Relaxed surfaces of NCa2In2Tl2 (P-3m1)

Miller indices refer to the conventional cell with roughly a = 3.5 Å, c = 16.3 Å. A slab's termination, or an adsorbate's site, needn't be the most stable one. Unless it was free, the lattice is the bulk crystal's, which may come from another functional.

A (0001) slab with Tl2 beyond the crystal's formula (Ca2In2NTl4), relaxed in r2SCAN:
9
Lattice="3.5874 0 0 -1.7937 3.1068 0 0 0 33.2859" pbc="T T F"
Tl 0 2.071 7.439
Tl 1.794 1.036 10.078
In 0 2.071 12.534
Ca 1.794 1.036 15.403
N 0 0 16.643
Ca 0 2.071 17.883
In 1.794 1.036 20.752
Tl 0 2.071 23.208
Tl 1.794 1.036 25.847

A (0001) slab with Tl2 beyond the crystal's formula (Ca4In4N2Tl6), relaxed in r2SCAN:
16
Lattice="3.5874 0 0 0 6.2136 0 0 0 33.2859" pbc="T T F"
Tl 1.794 4.985 7.712
Tl 1.794 1.168 9.824
Tl 0 3.994 10.228
In 1.794 5.332 12.489
In 0 1.929 12.57
Ca 1.794 1.041 15.415
Ca 0 4.137 15.391
N 0 0 16.643
N 1.794 3.107 16.643
Ca 0 2.076 17.895
Ca 1.794 5.173 17.871
In 0 4.284 20.715
In 1.794 0.882 20.796
Tl 0 2.22 23.058
Tl 1.794 5.045 23.462
Tl 1.794 1.228 25.574

A (0001) slab with Ca2N beyond the crystal's formula (Ca4In2N2Tl2), relaxed in r2SCAN:
10
Lattice="3.5874 0 0 -1.7937 3.1068 0 0 0 33.1821" pbc="T T F"
Ca 1.794 1.036 7.546
N 0 0 8.684
Ca 0 2.071 10.029
In 1.794 1.036 12.753
Tl 0 2.071 15.246
Tl 1.794 1.036 17.936
In 0 2.071 20.429
Ca 1.794 1.036 23.153
N 0 0 24.498
Ca 0 2.071 25.636
